Relaxed surfaces of NCa4In2 (Cmmm)

Miller indices refer to the conventional cell with roughly a = 4.9 Å, b = 14.4 Å, c = 4.9 Å. A slab's termination, or an adsorbate's site, needn't be the most stable one. Unless it was free, the lattice is the bulk crystal's, which may come from another functional.

A (021) slab (32 Ca, 16 In and 8 N atoms), relaxed in r2SCAN+rVV10:
56
Lattice="4.8517 0 0 0 17.4154 0 0 0 31.2849" pbc="T T F"
Ca 0 15.568 7.803
Ca 0 1.819 8.131
Ca 2.426 10.828 8.34
In 0 4.967 9.175
In 2.426 13.987 9.237
N 0 17.289 9.401
Ca 0 8.762 9.552
N 2.426 8.968 9.608
Ca 2.426 17.309 9.634
In 2.426 3.352 9.898
In 0 12.301 10.004
Ca 2.426 6.786 10.459
Ca 0 15.508 11.058
Ca 0 1.504 11.492
Ca 2.426 10.058 11.668
Ca 0 4.805 12.302
Ca 2.426 13.405 12.376
In 0 8.001 12.969
In 2.426 16.65 13.076
N 0 2.808 13.523
Ca 2.426 2.799 13.548
Ca 0 11.485 13.695
N 2.426 11.511 13.706
In 2.426 6.393 14.051
In 0 15.02 14.278
Ca 0 0.865 14.875
Ca 2.426 9.583 15.021
Ca 0 4.204 15.572
Ca 2.426 12.897 15.713
Ca 0 7.517 16.264
Ca 2.426 16.236 16.41
In 2.426 2.08 17.007
In 0 10.708 17.234
N 0 5.59 17.579
Ca 2.426 5.616 17.59
Ca 0 14.301 17.737
N 2.426 14.293 17.762
In 0 0.451 18.209
In 2.426 9.1 18.316
Ca 0 3.696 18.909
Ca 2.426 12.296 18.983
Ca 0 7.043 19.617
Ca 2.426 15.597 19.793
Ca 2.426 1.593 20.227
Ca 0 10.314 20.826
In 2.426 4.8 21.281
In 0 13.748 21.387
N 0 8.133 21.677
Ca 2.426 8.339 21.733
Ca 0 17.207 21.651
N 2.426 17.227 21.884
In 0 3.114 22.048
In 2.426 12.134 22.11
Ca 0 6.272 22.945
Ca 2.426 15.282 23.154
Ca 2.426 1.533 23.482

A (021) slab (16 Ca, 8 In and 4 N atoms), relaxed in r2SCAN+rVV10 with the first 12 atoms held:
28
Lattice="4.8517 0 0 -2.4258 8.7077 0 0 0 30.5769" pbc="T T F"
Ca 0 4.724 12.284
In 0 7.96 13.053
N 0 2.798 13.609
Ca 2.426 2.798 13.609
In 2.426 6.343 14.166
Ca 0 0.872 14.934
Ca 0 4.197 15.642
Ca 0 7.521 16.351
In 2.426 2.05 17.119
N 0 5.595 17.676
Ca 2.426 5.595 17.676
In 0 0.433 18.232
Ca 2.426 6.966 7.735
Ca 0 1.985 8.171
In 0 5.237 9.123
N 2.426 8.665 9.385
Ca 0 8.672 9.595
In 2.426 3.532 9.925
Ca 2.426 6.797 10.965
Ca 0 1.449 11.566
Ca 0 3.647 18.935
Ca 0 7.018 19.688
Ca 2.426 1.644 20.671
In 2.426 4.986 21.363
N 0 8.258 21.66
Ca 2.426 8.479 21.715
In 0 3.365 22.043
Ca 0 6.478 23.002

A (100) slab (20 Ca, 10 In and 5 N atoms), relaxed in r2SCAN+rVV10:
35
Lattice="4.9357 0 0 0 14.3475 0 0 0 24.7233" pbc="T T F"
Ca 0 4.861 7.33
Ca 0 9.486 7.33
Ca 0 0 7.536
N 0 7.174 7.569
In 2.468 2.63 7.741
Ca 2.468 7.174 7.651
In 2.468 11.717 7.741
N 0 0 9.891
In 2.468 4.654 9.946
In 2.468 9.693 9.946
Ca 2.468 0 9.95
Ca 0 2.362 9.962
Ca 0 7.174 9.952
Ca 0 11.985 9.962
Ca 0 0 12.362
In 2.468 2.611 12.362
Ca 0 4.859 12.362
N 0 7.174 12.362
Ca 2.468 7.174 12.362
Ca 0 9.489 12.362
In 2.468 11.736 12.362
N 0 0 14.832
Ca 2.468 0 14.773
Ca 0 2.362 14.761
In 2.468 4.654 14.778
Ca 0 7.174 14.771
In 2.468 9.693 14.778
Ca 0 11.985 14.761
In 2.468 2.63 16.982
In 2.468 11.717 16.982
Ca 2.468 7.174 17.073
Ca 0 0 17.187
N 0 7.174 17.154
Ca 0 4.861 17.393
Ca 0 9.486 17.393

A (001) slab (12 Ca, 6 In and 3 N atoms), relaxed in r2SCAN+rVV10 with the first 7 atoms held:
21
Lattice="4.8517 0 0 -2.4258 7.1737 0 0 0 27.3593" pbc="T T F"
N 0 0 12.446
Ca 2.426 0 12.446
Ca 0 2.338 12.446
Ca 2.426 4.836 12.446
Ca 0 0 14.914
In 2.426 2.606 14.914
In 0 4.568 14.914
Ca 0 2.244 7.478
Ca 2.426 4.93 7.478
Ca 2.426 0 7.608
N 0 0 7.704
In 2.426 2.592 9.885
In 0 4.582 9.885
Ca 0 0 10.037
Ca 0 2.322 17.339
Ca 2.426 4.852 17.339
Ca 2.426 0 17.413
N 0 0 17.465
In 2.426 2.667 19.68
In 0 4.507 19.68
Ca 0 0 19.842
